Relaxed structures from a DFT study of H2O adsorbed on Al/Co-terminated CoAl(110)

They can include metastable forms and reference structures, such as a clean host or a free molecule. Learned potentials proposed many of the starting structures, and made any amorphous part.

A slab (Al32Co32H2O), relaxed in rev-vdW-DF2 with the first 32 atoms held:
67
Lattice="9.8332 0 0 -3.2777 9.2708 0 0 0 22.5" pbc="T T F"
Al 0 0 6
Co 2.458 0 6
Al 4.917 0 6
Co 7.375 0 6
Co -0.819 2.318 6
Al 1.639 2.318 6
Co 4.097 2.318 6
Al 6.555 2.318 6
Al -1.639 4.635 6
Co 0.819 4.635 6
Al 3.278 4.635 6
Co 5.736 4.635 6
Co -2.458 6.953 6
Al 0 6.953 6
Co 2.458 6.953 6
Al 4.917 6.953 6
Co 0.819 1.159 8.007
Al 3.278 1.159 8.007
Co 5.736 1.159 8.007
Al 8.194 1.159 8.007
Al 0 3.477 8.007
Co 2.458 3.477 8.007
Al 4.917 3.477 8.007
Co 7.375 3.477 8.007
Co -0.819 5.794 8.007
Al 1.639 5.794 8.007
Co 4.097 5.794 8.007
Al 6.555 5.794 8.007
Al -1.639 8.112 8.007
Co 0.819 8.112 8.007
Al 3.278 8.112 8.007
Co 5.736 8.112 8.007
Al 0.001 0 10.016
Co 2.463 0.003 9.991
Al 4.921 0.005 10.016
Al 1.639 2.318 10.016
Co 4.094 2.32 9.997
Al 6.552 2.312 10.016
Co 9.01 2.315 9.99
Al -1.639 4.636 10.046
Co 0.803 4.647 10.005
Al 3.278 4.635 10.016
Co 5.735 4.63 9.991
Co -2.443 6.942 10.009
Al -0.001 6.954 10.046
Co 2.46 6.957 9.99
Al 4.917 6.952 10.016
Co 4.101 9.268 9.995
Co 0.821 1.159 11.942
Co 5.737 1.157 11.946
Co 7.357 3.448 11.944
Co 2.453 3.48 11.938
Co 4.099 5.793 11.942
Co 0.841 8.139 11.944
Co 5.745 8.105 11.935
Al 8.194 1.145 12.146
Al 3.281 1.17 12.149
Al 0.001 3.446 12.082
Al 4.907 3.469 12.148
Co -0.816 5.793 12.067
Al 1.669 5.804 12.081
Al 6.527 5.782 12.093
Al -1.637 8.145 12.091
Al 3.291 8.116 12.146
O -0.931 5.891 14.213
H -0.1 6.293 14.535
H -0.961 4.979 14.564

A slab (Al32Co32H2O), relaxed in rev-vdW-DF2 with the first 32 atoms held:
67
Lattice="9.8332 0 0 -3.2777 9.2708 0 0 0 22.5" pbc="T T F"
Al 0 0 6
Co 2.458 0 6
Al 4.917 0 6
Co 7.375 0 6
Co -0.819 2.318 6
Al 1.639 2.318 6
Co 4.097 2.318 6
Al 6.555 2.318 6
Al -1.639 4.635 6
Co 0.819 4.635 6
Al 3.278 4.635 6
Co 5.736 4.635 6
Co -2.458 6.953 6
Al 0 6.953 6
Co 2.458 6.953 6
Al 4.917 6.953 6
Co 0.819 1.159 8.007
Al 3.278 1.159 8.007
Co 5.736 1.159 8.007
Al 8.194 1.159 8.007
Al 0 3.477 8.007
Co 2.458 3.477 8.007
Al 4.917 3.477 8.007
Co 7.375 3.477 8.007
Co -0.819 5.794 8.007
Al 1.639 5.794 8.007
Co 4.097 5.794 8.007
Al 6.555 5.794 8.007
Al -1.639 8.112 8.007
Co 0.819 8.112 8.007
Al 3.278 8.112 8.007
Co 5.736 8.112 8.007
Al 0 0 10.019
Co 2.458 -0.001 9.999
Al 4.915 0 10.013
Co -0.817 2.316 9.994
Al 1.64 2.316 10.013
Co 4.102 2.324 10.015
Al 6.556 2.318 10.018
Al -1.639 4.637 10.012
Co 0.818 4.636 9.996
Al 3.278 4.636 10.019
Co 5.73 4.627 10.015
Co -2.457 6.955 9.999
Al 0 6.952 10.019
Co 2.456 6.955 9.994
Al 4.918 6.953 10.012
Co 4.099 9.269 9.996
Co 0.819 1.16 11.939
Co 5.734 1.155 11.928
Co 2.456 3.473 11.928
Co 7.378 3.482 11.929
Co -0.818 5.791 11.941
Co 4.101 5.799 11.929
Co 0.821 8.111 11.939
Co 5.732 8.112 11.941
Al 3.276 1.156 12.138
Al 8.19 1.164 12.137
Al -0.002 3.476 12.14
Al 1.645 5.792 12.138
Al 6.558 5.797 12.123
Al -1.639 8.112 12.14
Al 3.277 8.11 12.14
Al 4.913 3.47 12.313
O 4.957 3.538 14.419
H 5.898 3.519 14.696
H 4.597 4.41 14.692

A slab (Al32Co32H2O), relaxed in rev-vdW-DF2 with the first 32 atoms held:
67
Lattice="9.8332 0 0 -3.2777 9.2708 0 0 0 22.5" pbc="T T F"
Al 0 0 6
Co 2.458 0 6
Al 4.917 0 6
Co 7.375 0 6
Co -0.819 2.318 6
Al 1.639 2.318 6
Co 4.097 2.318 6
Al 6.555 2.318 6
Al -1.639 4.635 6
Co 0.819 4.635 6
Al 3.278 4.635 6
Co 5.736 4.635 6
Co -2.458 6.953 6
Al 0 6.953 6
Co 2.458 6.953 6
Al 4.917 6.953 6
Co 0.819 1.159 8.007
Al 3.278 1.159 8.007
Co 5.736 1.159 8.007
Al 8.194 1.159 8.007
Al 0 3.477 8.007
Co 2.458 3.477 8.007
Al 4.917 3.477 8.007
Co 7.375 3.477 8.007
Co -0.819 5.794 8.007
Al 1.639 5.794 8.007
Co 4.097 5.794 8.007
Al 6.555 5.794 8.007
Al -1.639 8.112 8.007
Co 0.819 8.112 8.007
Al 3.278 8.112 8.007
Co 5.736 8.112 8.007
Al 0 0 10.019
Co 2.456 0.002 9.994
Al 4.918 0 10.012
Co 7.376 0.002 9.999
Co -0.82 2.317 9.999
Al 1.637 2.318 10.013
Co 4.099 2.316 9.996
Al 6.555 2.318 10.019
Al -1.638 4.634 10.013
Co 0.824 4.642 10.016
Al 3.278 4.636 10.018
Co 5.739 4.634 9.994
Co 2.453 6.945 10.015
Al 0 6.953 10.018
Al 4.916 6.955 10.012
Co 7.373 6.954 9.996
Co 0.821 1.159 11.939
Co 5.732 1.159 11.941
Co 2.456 3.473 11.928
Co 7.374 3.478 11.939
Co -0.822 5.791 11.928
Co 4.1 5.8 11.929
Co 0.823 8.117 11.929
Co 5.738 8.108 11.941
Al 3.277 1.157 12.14
Al 8.194 1.159 12.14
Al -0.001 3.475 12.138
Al 4.912 3.482 12.138
Al 6.554 5.793 12.14
Al -1.633 8.11 12.138
Al 3.28 8.115 12.123
Al 1.635 5.789 12.313
O 1.684 5.852 14.42
H 2.625 5.814 14.694
H 1.341 6.728 14.698

A slab (Al32Co32H2O), relaxed in rev-vdW-DF2 with the first 32 atoms held:
67
Lattice="9.8332 0 0 -3.2777 9.2708 0 0 0 22.5" pbc="T T F"
Al 0 0 6
Co 2.458 0 6
Al 4.917 0 6
Co 7.375 0 6
Co -0.819 2.318 6
Al 1.639 2.318 6
Co 4.097 2.318 6
Al 6.555 2.318 6
Al -1.639 4.635 6
Co 0.819 4.635 6
Al 3.278 4.635 6
Co 5.736 4.635 6
Co -2.458 6.953 6
Al 0 6.953 6
Co 2.458 6.953 6
Al 4.917 6.953 6
Co 0.819 1.159 8.007
Al 3.278 1.159 8.007
Co 5.736 1.159 8.007
Al 8.194 1.159 8.007
Al 0 3.477 8.007
Co 2.458 3.477 8.007
Al 4.917 3.477 8.007
Co 7.375 3.477 8.007
Co -0.819 5.794 8.007
Al 1.639 5.794 8.007
Co 4.097 5.794 8.007
Al 6.555 5.794 8.007
Al -1.639 8.112 8.007
Co 0.819 8.112 8.007
Al 3.278 8.112 8.007
Co 5.736 8.112 8.007
Al 0.002 0 10.013
Co 2.459 0.001 9.999
Al 4.917 0 10.019
Co 7.373 0.002 9.996
Co -0.817 2.316 9.994
Al 1.639 2.318 10.019
Co 4.096 2.316 9.999
Al 6.554 2.318 10.013
Al -1.639 4.635 10.019
Co 0.821 4.635 9.996
Al 3.277 4.634 10.012
Co 5.742 4.644 10.015
Co 7.37 6.947 10.016
Al -0.001 6.955 10.014
Co 2.455 6.955 9.994
Al 4.916 6.953 10.018
Co 0.817 1.159 11.939
Co 5.739 1.158 11.941
Co 2.456 3.481 11.941
Co 7.37 3.473 11.93
Co -0.817 5.798 11.929
Co 4.093 5.789 11.928
Co 0.82 8.111 11.939
Co 5.738 8.116 11.927
Al 3.277 1.159 12.14
Al 8.194 1.161 12.14
Al -0.006 3.479 12.137
Al 4.914 3.473 12.123
Al 1.64 5.796 12.14
Al -1.638 8.114 12.138
Al 3.282 8.107 12.138
Al 6.56 5.799 12.314
O 6.478 5.76 14.42
H 6.758 4.87 14.722
H 5.533 5.862 14.668
